Relaxed surfaces of CHf2 (R-3m)

Miller indices refer to the conventional cell with roughly a = 3.2 Å, c = 15.7 Å. A slab's termination, or an adsorbate's site, needn't be the most stable one. Unless it was free, the lattice is the bulk crystal's, which may come from another functional.

A (1 1 -2 15) slab (12 C and 24 Hf atoms), relaxed in r2SCAN+D4:
36
Lattice="5.6841 0 0 -0.9474 9.7298 0 0 0 26.7919" pbc="T T F"
Hf 0.154 2.066 7.656
Hf 2.792 0.692 8.447
C 1.894 2.686 8.623
Hf 4.719 9.147 9.25
C 4.719 1.474 9.414
Hf 3.661 3.461 9.574
Hf 1.921 7.695 10.142
C 1.887 0.011 10.311
Hf 0.941 2.103 10.545
Hf 4.714 6.307 11.062
C 3.785 8.364 11.163
Hf 3.794 0.708 11.372
Hf 1.904 4.951 11.907
C 0.949 6.993 12.021
Hf -0.009 9.045 12.235
Hf 4.721 3.575 12.777
C 3.785 5.635 12.969
Hf 2.833 7.691 13.117
Hf 1.904 2.172 13.675
C 0.952 4.228 13.822
Hf 0.016 6.288 14.015
Hf 4.745 0.818 14.557
C 3.788 2.87 14.771
Hf 2.832 4.912 14.885
Hf 0.943 9.155 15.42
C 0.952 1.499 15.629
Hf 0.023 3.556 15.73
Hf 3.796 7.761 16.247
C 3.797 0.122 16.481
Hf 2.816 2.169 16.65
Hf 1.076 6.402 17.218
C 0.018 8.389 17.378
Hf 0.018 0.716 17.542
C 2.843 7.177 18.169
Hf 1.945 9.172 18.345
Hf 4.583 7.798 19.136
